Relaxed surfaces of LiFeAlH6 (R3)

Miller indices refer to the conventional cell with roughly a = 4.2 Å, c = 13.2 Å. A slab's termination, or an adsorbate's site, needn't be the most stable one. Unless it was free, the lattice is the bulk crystal's, which may come from another functional.

A (0001) slab (3 Al, 3 Fe, 18 H and 3 Li atoms), relaxed in r2SCAN with the first 9 atoms held:
27
Lattice="4.2407 0 0 -2.1203 3.6725 0 0 0 25.7379" pbc="T T F"
H 0.524 1.129 11.475
H -1.405 2.654 11.475
H 0.88 3.562 11.475
Al 2.12 1.224 12.331
Fe 0 0 12.433
H 1.197 0.137 13.436
H 3.524 0.968 13.436
H 1.641 2.568 13.436
Li 0 2.448 14.262
H 2.776 0.226 7.131
H 0.928 1.156 7.131
H 2.657 2.291 7.131
Al 0 2.448 7.938
Fe 2.12 1.224 8.151
H 1.714 0.088 9.148
H 3.308 1.44 9.148
H 1.34 2.145 9.148
Li 0 0 9.727
H 0.77 1.471 15.956
H -1.232 2.27 15.956
H 0.462 3.604 15.956
Al 0 0 16.696
Fe 0 2.448 16.915
Li 2.12 1.224 17.844
H -0.32 1.313 17.95
H 1.143 2.739 17.95
H -0.823 3.293 17.95

A (01-15) slab (5 Al, 5 Fe, 30 H and 5 Li atoms), relaxed in r2SCAN with the first 19 atoms held:
45
Lattice="4.2407 0 0 2.1203 7.5414 0 0 0 26.3583" pbc="T T F"
H 3.524 6.04 10.901
H 2.645 2.045 11.361
H 5.437 5.366 11.387
Al 4.241 2.622 12
H 0.88 1.039 12.085
H 3.761 4.358 12.112
H 2.836 0.302 12.615
Fe 2.12 1.688 12.798
Li 2.12 4.744 12.852
H 1.403 3.06 13.047
H 3.317 2.385 13.532
H 2.645 6.606 13.506
Al 4.241 7.183 14.145
H 5.121 5.599 14.23
H 1.641 1.377 14.257
H 2.836 4.863 14.761
Fe 2.12 6.249 14.943
Li 4.241 1.763 14.998
H 3.524 0.079 15.192
H 0.825 0.248 6.864
H 5.587 6.494 7.284
Al 2.223 0.034 7.897
H 3.554 1.2 7.999
Fe 2.226 7.382 8.232
H 3.062 6.088 8.271
H 1.069 0.754 9.09
H 4.809 4.872 9.206
H 5.688 7.192 9.555
Al 2.142 5.41 9.847
H 3.09 3.927 9.901
H 4.945 3.268 10.485
Fe 4.255 4.657 10.66
Li 2.08 0.176 10.834
H 4.686 3.704 15.608
H 3.275 7.005 15.679
H 3.011 2.479 16.343
Al 2.089 4.089 16.324
Li 4.201 5.652 16.4
H 1.719 5.931 16.427
H 0.726 1.885 16.819
Fe 4.213 3.223 17.027
H 3.395 4.472 17.54
H 1.106 3.867 17.887
Li 2.003 2.2 18.16
H 3.826 2.562 18.4

A (2-1-19) slab (9 Al, 9 Fe, 54 H and 9 Li atoms), relaxed in r2SCAN with the first 33 atoms held:
81
Lattice="7.345 0 0 -1.2242 7.7376 0 0 0 26.2256" pbc="T T F"
H 6.01 0.671 10.799
Al 3.673 2.178 10.801
H 1.344 4.156 10.827
Li 1.224 6.764 11.628
H -0.095 2.122 11.803
H 2.585 5.534 11.781
H 5.102 2.279 11.912
Fe 2.448 3.979 11.925
H -0.256 5.704 11.899
H 2.338 2.414 12.006
Al 0 3.921 12.008
H 5.016 5.899 12.034
Li 6.121 0.769 12.835
H 3.578 3.865 13.01
H -1.087 7.277 12.988
H 1.43 4.022 13.12
Fe 6.121 5.722 13.132
H 3.416 7.447 13.106
H 6.01 4.157 13.213
Al 3.673 5.664 13.216
H 1.344 7.642 13.241
Li 2.448 2.512 14.042
H 3.809 1.283 14.196
H -0.095 5.608 14.218
H 0.968 1.453 14.313
H 5.102 5.765 14.327
Fe 2.448 7.465 14.339
H 6.24 1.647 14.448
H 2.338 5.9 14.42
Al 0 7.407 14.423
Li 6.121 4.255 15.25
H 0.137 3.026 15.403
H 3.578 7.351 15.425
H 5.627 5.988 7.216
H 3.661 6.298 7.327
H 6.473 0.059 7.828
H 3.324 0.67 8.188
Li 5.187 1.425 8.163
H 1.358 0.723 8.368
Fe 4.825 6.398 8.421
H 4.788 4.873 8.45
Al 2.752 6.834 8.766
H 6.149 6.167 9.204
H 2.618 2.073 9.322
H 1.061 6.686 9.293
H 6.936 2.078 9.36
Al -0.026 0.252 9.477
Fe 2.429 0.542 9.468
H 4.991 2.47 9.638
Li 1.12 2.768 9.819
H 4.12 6.522 9.825
Li 4.98 4.903 10.358
H 3.566 0.335 10.527
H 6.367 3.753 10.515
H 1.389 0.486 10.643
Fe 6.115 2.211 10.696
H 3.431 3.963 10.714
Fe -0.009 1.469 15.542
H 1.425 7.531 15.521
H 5.967 7.648 15.555
Al 4.89 1.397 15.662
H 2.626 3.401 15.761
H 4.731 3.286 15.889
H 0.716 4.915 16.33
H 1.124 1.371 16.603
Li 2.096 6.061 16.674
H 6.341 1.433 16.767
H 6.079 5.552 16.751
H 3.572 1.539 16.853
Al 1.194 3.215 16.877
Fe 3.61 3.086 16.952
H 3.569 4.666 17.349
Li -0.866 7.475 17.391
Fe -0.063 5.025 17.663
Al 5.259 4.281 17.827
H 0.541 6.455 17.845
H -0.368 3.513 17.872
H 2.506 2.794 18.015
H 4.499 2.738 18.214
H 1.102 4.755 18.589
H 6.291 5.255 18.97

A (01-12) slab (4 Al, 4 Fe, 24 H and 4 Li atoms), relaxed in r2SCAN with the first 14 atoms held:
36
Lattice="4.2407 0 0 0 5.0401 0 0 0 27.1812" pbc="T T F"
H 3.524 0.037 11.374
H 3.001 2.839 11.364
Fe 0 3.73 11.732
H 1.197 4.673 12.1
H 0.716 2.398 12.157
H 3.761 4.07 13.185
H 2.645 1.657 13.49
Li 2.12 4.734 13.691
Al 0 2.451 13.823
H 0.88 1.055 14.574
H 1.403 3.293 14.584
Fe 2.12 1.946 14.942
H 3.317 2.889 15.31
H 2.836 0.614 15.368
H 2.939 0.023 6.979
H 1.433 1.399 7.645
H 1.342 4.083 7.938
Al 0.105 0.28 7.965
Fe 2.23 0.249 8.414
H 3.228 1.429 8.784
H 3.07 4.123 8.968
H 1.501 0.674 9.718
H 0.554 3.389 10.287
Li 4.176 1.519 10.61
Al 2.123 4.196 10.653
H 1.634 2.272 16.386
H 0.531 4.841 16.654
Al 2.082 0.646 17.057
Li 4.231 2.847 17.06
H 2.988 4.224 17.741
H 3.421 1.456 17.936
Fe 4.212 0.099 18.105
H 1.139 1.004 18.619
H 0.631 3.822 18.589
Li 2.048 4.561 19.487
H 3.775 0.172 19.607
